Relaxed point defects in HfPd6Sn (P4/mmm)

Each is one defect in a periodic cell, named by the atoms that it adds and removes. Nearby atoms may have rearranged, and its site needn't be the most stable one. Unless it was free, the lattice is the bulk crystal's, which may come from another functional.

One Pd vacancy (Hf8Pd47Sn8), relaxed in r2SCAN:
63
Lattice="0 -7.9874 7.9784 -7.9874 0 7.9784 -15.9748 -15.9748 15.9569" pbc="T T T"
Sn 0.001 -3.994 3.989
Pd -1.997 -1.997 3.989
Sn -3.994 0.001 3.989
Pd -5.991 -5.991 7.937
Pd -1.997 -5.991 7.978
Hf -3.997 -3.997 7.968
Pd -5.991 -1.997 7.978
Pd -5.991 -7.982 9.927
Pd -1.997 -7.987 9.938
Pd -7.982 -5.991 9.927
Pd -3.999 -5.991 9.927
Pd -5.991 -3.999 9.927
Pd -7.987 -1.997 9.938
Sn -11.982 -11.982 11.968
Pd -9.984 -9.984 11.968
Pd -5.991 -9.975 11.968
Sn -7.987 -7.987 11.968
Pd -9.975 -5.991 11.968
Pd -5.991 -5.991 11.968
Pd -11.986 -13.978 14.008
Pd -13.978 -11.986 14.008
Pd -9.985 -11.981 13.997
Pd -5.991 -11.981 13.956
Pd -11.981 -9.985 13.997
Pd -7.987 -9.984 13.997
Pd -9.984 -7.987 13.997
Pd -11.981 -5.991 13.956
Hf -7.985 -11.984 15.947
Hf -11.984 -7.985 15.947
Hf -15.972 -15.972 15.967
Hf -11.984 -15.972 15.967
Pd -13.978 -13.978 15.998
Pd -9.984 -13.978 15.957
Hf -15.972 -11.984 15.967
Hf -11.984 -11.984 15.967
Pd -13.978 -9.984 15.957
Pd -9.984 -9.984 15.957
Pd -9.984 -15.975 17.917
Pd -9.984 -11.981 17.917
Pd -15.975 -9.984 17.917
Pd -11.981 -9.984 17.917
Pd -13.978 -15.975 17.958
Pd -15.975 -13.978 17.958
Pd -11.981 -13.978 17.958
Pd -13.978 -11.981 17.958
Pd -13.978 -17.981 19.946
Sn -15.952 -15.952 19.946
Sn -12.004 -15.952 19.946
Pd -17.981 -13.978 19.946
Sn -15.952 -12.004 19.946
Sn -12.004 -12.004 19.946
Pd -13.978 -15.975 21.935
Pd -15.975 -13.978 21.935
Pd -15.969 -21.965 21.986
Pd -17.971 -19.969 21.976
Pd -19.969 -17.971 21.976
Pd -15.975 -17.972 21.976
Pd -21.965 -15.969 21.986
Pd -17.972 -15.975 21.976
Pd -17.972 -17.972 23.935
Hf -15.972 -15.972 23.925
Pd -17.972 -19.969 25.895
Pd -19.969 -17.972 25.895

One interstitial C atom (CHf2Pd12Sn2), relaxed in r2SCAN with the lattice free:
17
Lattice="-4.1162 -4.0304 0 0 8.0608 0 -0.0001 20.1519 -7.9711" pbc="T T T"
Pd -4.114 14.088 -5.991
Pd -4.114 18.118 -5.991
Pd -2.055 20.133 -5.998
Pd -2.055 16.103 -5.909
Sn -4.113 8.042 -3.995
Pd -2.055 10.057 -3.995
Sn -4.114 12.072 -3.995
Pd -2.055 14.088 -3.995
Pd -2.055 4.012 -2.081
Pd -4.113 1.996 -1.999
Pd -4.113 6.027 -1.999
Pd -2.055 8.042 -1.992
Pd -2.055 -1.971 -0.01
Hf -3.988 -0.019 -0.01
Hf -0.123 -0.019 -0.01
Pd -2.055 1.933 -0.01
C -2.055 4.012 -0.01

One interstitial He atom (HeHf2Pd12Sn2), relaxed in r2SCAN with the lattice free:
17
Lattice="4.0816 -4.0816 0.143 -8.0782 0.085 -0.1431 20.0509 -0.0678 -7.8735" pbc="T T T"
Pd 13.952 -1.961 -7.891
Hf 12.028 -0.037 -7.929
Pd 18.099 -2.112 -7.781
Pd 13.924 -4.008 -6.008
Pd 15.999 -1.933 -6.008
Pd 11.987 -2.013 -5.883
Pd 18.085 -4.078 -5.739
Sn 7.776 -3.778 -4.389
Pd 5.996 -1.999 -3.904
Pd 9.957 -1.962 -3.883
Sn 11.979 -3.985 -3.747
He 4.536 -0.538 -2.772
Pd 0.03 -2.024 -1.928
Pd 2.025 -0.029 -1.928
Pd -1.888 -0.012 -1.753
Pd 4.094 -2.193 -1.61
Hf -0.046 -3.95 0.06

One interstitial B atom (BHf8Pd48Sn8), relaxed in r2SCAN with the lattice free:
65
Lattice="8.0112 0 7.9981 8.0112 -8.0112 0 16.0225 16.0225 15.9962" pbc="T T T"
Pd 5.99 -3.986 1.964
Pd 3.997 -1.993 1.964
Sn 12.039 -3.955 4.048
Pd 9.999 -1.975 4.018
Sn 8.002 0.019 4.008
Pd 6.008 2.016 4.018
Pd 14.008 -3.992 6.056
Pd 12.002 -1.986 6.056
Pd 9.999 0.009 6.057
Pd 7.992 2.016 6.057
Pd 9.999 2.016 7.931
Hf 15.961 -3.947 7.976
Pd 14.004 -1.99 8.009
Hf 12.048 -0.033 7.976
Hf 16.017 0.023 8.011
Pd 13.998 2.016 8.006
Pd 9.999 6.015 8.006
Pd 18.01 -3.927 9.992
Pd 16.001 -1.987 9.962
Pd 14.007 0.007 9.962
B 9.999 2.016 9.966
Pd 12.067 2.016 9.992
Pd 16.005 2.016 9.96
Pd 14.007 4.025 9.962
Pd 12.008 6.025 9.962
Pd 9.999 8.023 9.96
Sn 20.007 0.019 12.006
Pd 18.01 2.016 12.007
Sn 16.013 4.013 12.006
Sn 20.007 4.013 12.006
Pd 14.004 6.022 12.01
Pd 18.01 6.007 12.016
Sn 15.97 7.988 12.046
Pd 13.99 10.027 12.016
Pd 22.012 0.013 14.054
Pd 20.017 2.016 14.055
Pd 18.01 4.023 14.055
Pd 22.012 4.019 14.054
Pd 16.007 6.018 14.054
Pd 20.013 6.018 14.054
Pd 18.01 8.016 14.052
Pd 15.999 10.027 14.052
Hf 24.028 4.009 16.009
Hf 20.059 4.065 15.974
Pd 22.016 6.022 16.007
Hf 20.003 8.034 16.009
Hf 23.973 7.979 15.974
Pd 18.01 10.027 16
Pd 22.022 10.027 16.004
Hf 20.003 12.02 16.009
Pd 18.01 14.039 16.004
Pd 24.012 6.019 17.96
Pd 22.013 8.018 17.96
Pd 26.021 7.959 17.99
Pd 20.015 10.027 17.958
Pd 23.953 10.027 17.99
Pd 18.01 12.032 17.958
Sn 28.061 7.988 20.044
Sn 23.982 12.067 20.044
Pd 22.016 14.033 20.008
Pd 26.021 10.027 20.056
Pd 30.031 8.024 22.052
Pd 28.032 10.027 22.051
Pd 26.021 12.038 22.051
Pd 24.018 14.036 22.052

One interstitial Zn atom (Hf8Pd48Sn8Zn), relaxed in r2SCAN with the lattice free:
65
Lattice="8.0414 0 8.043 8.0414 -8.0414 0 16.0828 16.0828 16.086" pbc="T T T"
Pd 8.013 -6.027 1.944
Pd 2.017 -0.031 1.944
Pd 6.034 -4.007 1.961
Pd 4.037 -2.01 1.961
Pd 10.059 -6.027 3.753
Sn 8.029 -3.997 3.999
Pd 6.038 -2.006 4.016
Sn 4.047 -0.015 3.999
Pd 12.367 -6.027 6.014
Pd 10.059 -3.718 6.014
Pd 14.111 -3.982 6.092
Pd 12.103 -1.974 6.092
Pd 10.059 0.004 6.094
Pd 8.048 2.015 6.094
Hf 12.087 -3.998 8.048
Hf 8.055 0.011 8.048
Hf 12.063 0.011 8.048
Hf 16.071 -0.014 8.048
Hf 8.055 4.019 8.048
Hf 12.063 4.019 8.048
Pd 14.079 -2.006 8.06
Pd 10.059 2.015 8.061
Pd 14.07 2.015 8.073
Pd 10.059 6.026 8.073
Pd 16.08 -2.002 10.004
Pd 14.083 -0.005 10.004
Pd 12.104 2.015 9.987
Pd 16.052 2.015 10.037
Pd 14.083 4.035 10.004
Pd 10.059 4.06 9.987
Pd 12.078 6.04 10.004
Pd 10.059 8.008 10.037
Pd 18.1 -1.946 12.028
Pd 14.139 2.015 12.028
Sn 12.088 4.044 12.042
Sn 16.095 0.01 12.071
Sn 20.105 0.01 12.071
Pd 18.1 2.015 12.072
Sn 16.095 4.02 12.071
Sn 20.105 4.02 12.071
Pd 14.079 6.035 12.059
Pd 22.089 -0.03 14.135
Pd 20.11 2.015 14.137
Pd 18.1 4.025 14.137
Pd 22.089 4.059 14.135
Pd 16.056 6.004 14.135
Pd 20.144 6.004 14.135
Pd 18.1 7.747 14.057
Pd 15.791 10.056 14.057
Zn 18.1 10.056 14.138
Hf 24.113 4.043 16.091
Pd 22.121 6.035 16.103
Hf 20.129 8.027 16.091
Pd 22.13 10.056 16.116
Pd 18.1 14.086 16.116
Pd 18.1 10.056 16.417
Pd 24.121 6.031 18.047
Pd 22.117 8.036 18.047
Pd 20.148 10.056 18.08
Pd 18.1 12.105 18.08
Pd 26.141 5.976 20.071
Sn 24.112 8.027 20.085
Pd 22.061 10.056 20.071
Pd 30.194 8.012 22.178
Pd 24.097 14.109 22.178

One interstitial Al atom (AlHf8Pd48Sn8), relaxed in r2SCAN with the lattice free:
65
Lattice="8.044 0 8.0318 8.044 -8.044 0 16.088 16.0879 16.0636" pbc="T T T"
Pd 5.992 -3.979 1.963
Pd 4.037 -2.024 1.963
Sn 8.034 0.019 4.021
Sn 12.081 -3.978 4.066
Pd 10.04 -1.94 4.065
Pd 6.075 2.024 4.065
Pd 14.066 -4.001 6.09
Pd 12.059 -1.993 6.09
Pd 10.04 -0.028 6.052
Pd 7.987 2.024 6.052
Pd 10.04 2.024 7.697
Pd 14.06 -6.02 8.023
Hf 16.041 -3.977 8.03
Pd 10.04 -1.999 8.023
Pd 14.062 -1.998 8.032
Hf 12.082 -0.018 8.03
Hf 16.082 0.022 8.042
Al 10.04 2.024 9.928
Pd 16.043 -1.972 9.995
Pd 14.088 -0.017 9.995
Pd 16.073 2.024 9.991
Pd 14.088 4.065 9.995
Pd 12.081 6.072 9.995
Pd 10.04 8.058 9.991
Pd 18.084 -3.748 10.088
Pd 12.312 2.024 10.088
Sn 20.089 0.019 12.053
Pd 18.084 2.024 12.051
Sn 16.078 4.03 12.053
Sn 20.089 4.03 12.053
Pd 14.062 6.046 12.067
Pd 18.084 5.989 12.097
Sn 16.042 8.027 12.097
Pd 14.004 10.068 12.097
Pd 22.101 0.005 14.121
Pd 20.136 2.024 14.084
Pd 22.101 4.043 14.121
Pd 18.084 4.077 14.084
Pd 16.065 6.042 14.121
Pd 20.103 6.042 14.121
Pd 18.084 8.028 14.128
Pd 16.044 10.068 14.128
Pd 22.107 2.024 16.055
Hf 24.126 4.026 16.074
Hf 20.126 4.067 16.062
Pd 18.084 6.048 16.055
Pd 22.106 6.046 16.064
Hf 24.085 8.026 16.062
Hf 20.085 8.066 16.074
Pd 18.084 10.068 16.059
Hf 20.085 12.07 16.074
Pd 24.087 6.02 18.027
Pd 22.08 8.027 18.027
Pd 20.094 10.068 18.023
Pd 18.084 12.078 18.023
Pd 26.128 7.796 18.12
Pd 23.856 10.068 18.12
Sn 28.169 8.027 20.129
Sn 24.086 12.11 20.129
Pd 22.106 14.09 20.099
Pd 26.128 10.068 20.288
Pd 30.154 8.049 22.153
Pd 28.168 10.068 22.16
Pd 26.128 12.108 22.16
Pd 24.109 14.095 22.153

One interstitial H atom (HHf8Pd48Sn8), relaxed in r2SCAN with the lattice free:
65
Lattice="7.9843 0 7.9983 7.9843 -7.9843 0 15.9687 15.9687 15.9966" pbc="T T T"
Hf 4.008 -3.979 0.018
Pd 7.981 -5.993 1.959
Pd 5.985 -3.997 1.959
Pd 3.99 -2.001 1.959
Pd 1.994 -0.006 1.959
Pd 9.978 -5.993 3.984
Sn 7.967 -3.982 3.985
Pd 9.978 -2 4
Sn 4.005 -0.019 3.985
Sn 7.985 -0.002 4.002
Pd 5.987 1.992 4
Pd 13.97 -3.996 6.043
Pd 11.975 -2.001 6.043
Pd 9.978 -0.004 6.043
Pd 7.982 1.992 6.043
Pd 13.971 -2 8
Hf 11.973 -0.003 7.998
Hf 15.949 -0.022 8.016
Pd 9.978 1.992 8.001
Pd 13.972 1.992 8
Hf 7.984 3.986 7.998
Hf 11.973 3.986 7.998
Pd 9.978 5.985 8
Pd 15.967 -2 9.957
Pd 13.971 -0.004 9.957
Pd 11.976 1.992 9.958
Pd 15.967 1.992 9.954
Pd 9.978 3.989 9.958
Pd 13.971 3.987 9.957
Pd 11.974 5.985 9.957
Pd 9.978 7.98 9.954
Sn 19.957 -0.002 12
Pd 17.963 1.992 11.998
Sn 11.989 4.003 11.983
Sn 15.969 3.985 12
Sn 19.957 3.985 12
Pd 13.971 5.984 12
Pd 17.963 5.984 11.998
Sn 15.952 7.965 11.983
Pd 13.97 9.976 11.998
Pd 21.956 -0.005 14.041
Pd 19.959 1.992 14.041
Pd 17.963 3.988 14.041
Pd 21.956 3.989 14.041
Pd 15.966 5.985 14.041
Pd 19.96 5.985 14.041
Pd 17.963 7.964 14.04
Pd 15.951 9.976 14.04
Hf 23.933 4.005 16.014
Pd 21.955 5.984 15.998
Hf 19.976 7.962 16.014
Pd 17.963 9.976 16.01
Pd 21.954 9.976 15.998
Pd 17.963 13.967 15.998
Hf 15.969 15.966 15.997
Pd 23.951 5.983 17.956
Pd 21.954 7.98 17.956
Pd 19.959 9.976 17.953
Pd 17.963 11.972 17.953
Pd 21.955 13.968 19.998
H 25.947 9.976 21.949
Pd 29.938 7.979 22.039
Pd 27.959 9.976 22.038
Pd 25.947 11.988 22.038
Pd 23.95 13.967 22.039

One interstitial O atom (Hf8OPd48Sn8), relaxed in r2SCAN with the lattice free:
65
Lattice="7.9317 0 8.062 7.9317 -8.0518 0 15.8634 16.1036 16.124" pbc="T T T"
Pd 7.915 -6.023 1.957
Pd 5.917 -4.03 1.975
Pd 3.956 -1.999 1.976
Pd 1.985 0.044 1.988
Sn 7.933 -4.03 3.998
Pd 5.951 -2.015 4.024
Sn 3.972 -0.004 4.024
Pd 9.917 -4.03 5.789
Pd 13.849 -4.03 6.072
Pd 7.946 -1.999 6.071
Pd 11.888 -1.999 6.071
Pd 9.917 0.044 6.059
Pd 7.915 2.029 6.09
Hf 11.947 -4.03 8.055
Hf 15.847 -4.03 8.055
Pd 13.856 -2.015 8.055
Pd 9.917 -1.78 8.055
Hf 7.935 0.031 8.055
Hf 11.899 0.031 8.055
Pd 9.917 2.034 8.055
Pd 9.917 6.009 8.055
Hf 7.935 8.012 8.055
Pd 15.847 -2.038 10.019
Pd 13.883 -0.004 10.026
Pd 11.919 2.029 10.019
Pd 15.878 1.99 10.038
Pd 9.917 4.021 10.029
Pd 13.917 4.021 10.037
Pd 11.919 6.014 10.019
Pd 9.917 7.999 10.05
Pd 17.849 -1.952 12.045
Sn 15.862 -0.004 12.086
Pd 17.849 1.943 12.126
Pd 13.883 2.007 12.086
Sn 11.901 4.021 12.06
Sn 15.864 4.021 12.111
Sn 19.833 4.021 12.111
Pd 13.883 6.036 12.086
Pd 17.849 6.099 12.126
Sn 11.903 8.047 12.086
Pd 21.815 -0.004 14.145
Pd 17.849 4.021 14.142
Pd 17.849 7.999 14.121
Pd 15.878 10.042 14.133
Pd 13.917 12.073 14.134
Pd 19.851 2.029 14.152
Pd 15.847 6.014 14.152
Pd 19.851 6.014 14.152
Pd 21.841 2.006 16.117
Hf 19.851 4.021 16.117
Hf 23.751 4.021 16.117
Pd 21.841 6.037 16.117
Hf 19.831 8.012 16.117
Pd 17.849 9.822 16.117
Pd 21.788 10.058 16.117
O 17.849 12.073 16.117
Pd 23.81 6.053 18.1
Pd 21.815 8.047 18.088
Pd 19.82 10.042 18.1
Pd 25.78 4.021 18.382
Sn 23.794 8.047 20.148
Pd 25.78 9.995 20.107
Pd 21.815 10.058 20.148
Pd 29.746 8.047 22.207
Pd 27.751 10.042 22.195

One interstitial N atom (Hf8NPd48Sn8), relaxed in r2SCAN with the lattice free:
65
Lattice="7.9924 0 8.0209 7.9924 -8.0152 0 15.9848 16.0304 16.0418" pbc="T T T"
Pd 7.986 -6.008 1.954
Pd 5.989 -4.012 1.979
Pd 4.009 -1.984 1.969
Pd 2.001 0.027 1.954
Sn 7.997 -4.012 3.991
Pd 5.997 -2.003 4.003
Sn 3.997 -0.004 4.003
Pd 9.993 -4.012 5.885
Pd 13.981 -4.012 6.028
Pd 12.001 -1.984 6.037
Pd 9.993 0.027 6.052
Pd 7.986 2.007 6.052
Pd 13.99 -6.022 8.013
Hf 12.082 -4.012 8.013
Pd 13.99 -2.002 8.013
Pd 9.993 -1.876 8.013
Hf 7.99 0.018 8.013
Hf 11.996 0.018 8.013
Pd 9.993 2.014 8.013
Hf 7.99 4.003 8.013
Pd 9.993 5.992 8.013
Hf 7.99 7.989 8.013
Pd 15.979 -2.016 9.974
Pd 13.989 -0.004 9.975
Pd 11.999 2.007 9.974
Pd 15.977 1.975 9.99
Pd 9.993 4.003 9.978
Pd 13.997 4.003 9.999
Pd 11.999 5.999 9.974
Pd 9.993 7.979 9.975
Pd 17.985 -1.978 12.004
Sn 15.989 -0.004 12.024
Pd 13.989 1.994 12.024
Pd 17.985 1.969 12.044
Sn 11.989 4.003 12.012
Sn 15.989 4.003 12.036
Sn 19.981 4.003 12.036
Pd 13.989 6.012 12.024
Sn 11.989 8.011 12.024
Pd 21.989 4.003 14.048
Pd 21.981 -0.004 14.073
Pd 19.992 2.007 14.073
Pd 17.985 4.003 14.07
Pd 15.979 5.999 14.073
Pd 19.992 5.999 14.073
Pd 17.985 7.979 14.073
Pd 15.977 9.99 14.058
Pd 21.981 1.993 16.034
Hf 19.988 4.003 16.034
Hf 23.889 4.003 16.034
Pd 21.981 6.013 16.034
Hf 19.989 7.989 16.034
Pd 17.985 9.883 16.034
N 17.985 12.018 16.034
Pd 23.969 6.032 18.011
Pd 21.981 8.011 17.996
Pd 19.994 9.99 18.011
Pd 25.978 4.003 18.162
Sn 23.981 8.011 20.045
Pd 21.981 10.01 20.045
Pd 25.978 9.985 20.025
Pd 25.978 6.037 20.065
Pd 29.974 8.011 22.094
Pd 27.986 9.99 22.078
Pd 23.969 14.047 22.078

One interstitial F atom (FHf8Pd48Sn8), relaxed in r2SCAN with the lattice free:
65
Lattice="7.9429 0 8.0685 7.9429 -8.0608 0 15.8858 16.1216 16.1369" pbc="T T T"
Pd 7.932 -6.032 1.958
Pd 5.936 -4.035 1.967
Pd 3.955 -2.02 1.961
Pd 1.988 0.039 1.997
Sn 7.925 -4.035 3.992
Pd 5.96 -2.018 4.027
Sn 3.981 -0.004 4.027
Pd 9.931 -4.035 5.706
Pd 13.879 -4.035 6.087
Pd 11.898 -2.02 6.092
Pd 9.931 0.039 6.057
Pd 7.932 2.029 6.096
Hf 12.037 -4.035 8.061
Pd 13.881 -2.017 8.061
Pd 9.931 -1.734 8.061
Hf 7.944 0.028 8.061
Hf 11.918 0.028 8.061
Pd 9.931 2.033 8.061
Hf 7.94 4.026 8.061
Pd 9.931 6.019 8.061
Hf 7.944 8.024 8.061
Pd 15.875 -2.038 10.026
Pd 13.902 -0.004 10.036
Pd 11.93 2.029 10.026
Pd 15.907 2.011 10.03
Pd 9.931 4.026 10.046
Pd 13.926 4.026 10.035
Pd 11.93 6.023 10.026
Pd 9.931 8.013 10.065
Pd 17.874 -1.931 12.056
Sn 15.881 -0.004 12.095
Pd 17.874 1.922 12.135
Pd 13.902 2.009 12.095
Sn 11.937 4.026 12.06
Sn 15.868 4.026 12.13
Sn 19.88 4.026 12.13
Pd 13.902 6.043 12.095
Sn 11.924 8.056 12.095
Pd 17.874 4.026 14.145
Pd 17.874 8.013 14.125
Pd 21.845 -0.004 14.154
Pd 19.873 2.029 14.164
Pd 21.869 4.026 14.155
Pd 15.875 6.023 14.164
Pd 19.873 6.023 14.164
Pd 15.907 10.071 14.161
Pd 21.867 2.008 16.129
Hf 19.865 4.026 16.129
Hf 23.711 4.026 16.129
Pd 21.867 6.044 16.129
Hf 19.861 8.024 16.129
Pd 17.874 9.785 16.129
Pd 21.824 10.069 16.129
F 17.874 12.087 16.129
Pd 23.85 6.041 18.098
Pd 21.845 8.056 18.105
Pd 19.841 10.071 18.098
Pd 25.817 4.026 18.485
Pd 25.817 9.983 20.124
Pd 25.817 6.13 20.203
Sn 23.824 8.056 20.164
Pd 21.845 10.07 20.164
Pd 29.788 8.056 22.222
Pd 27.783 10.071 22.229
Pd 23.85 14.102 22.229
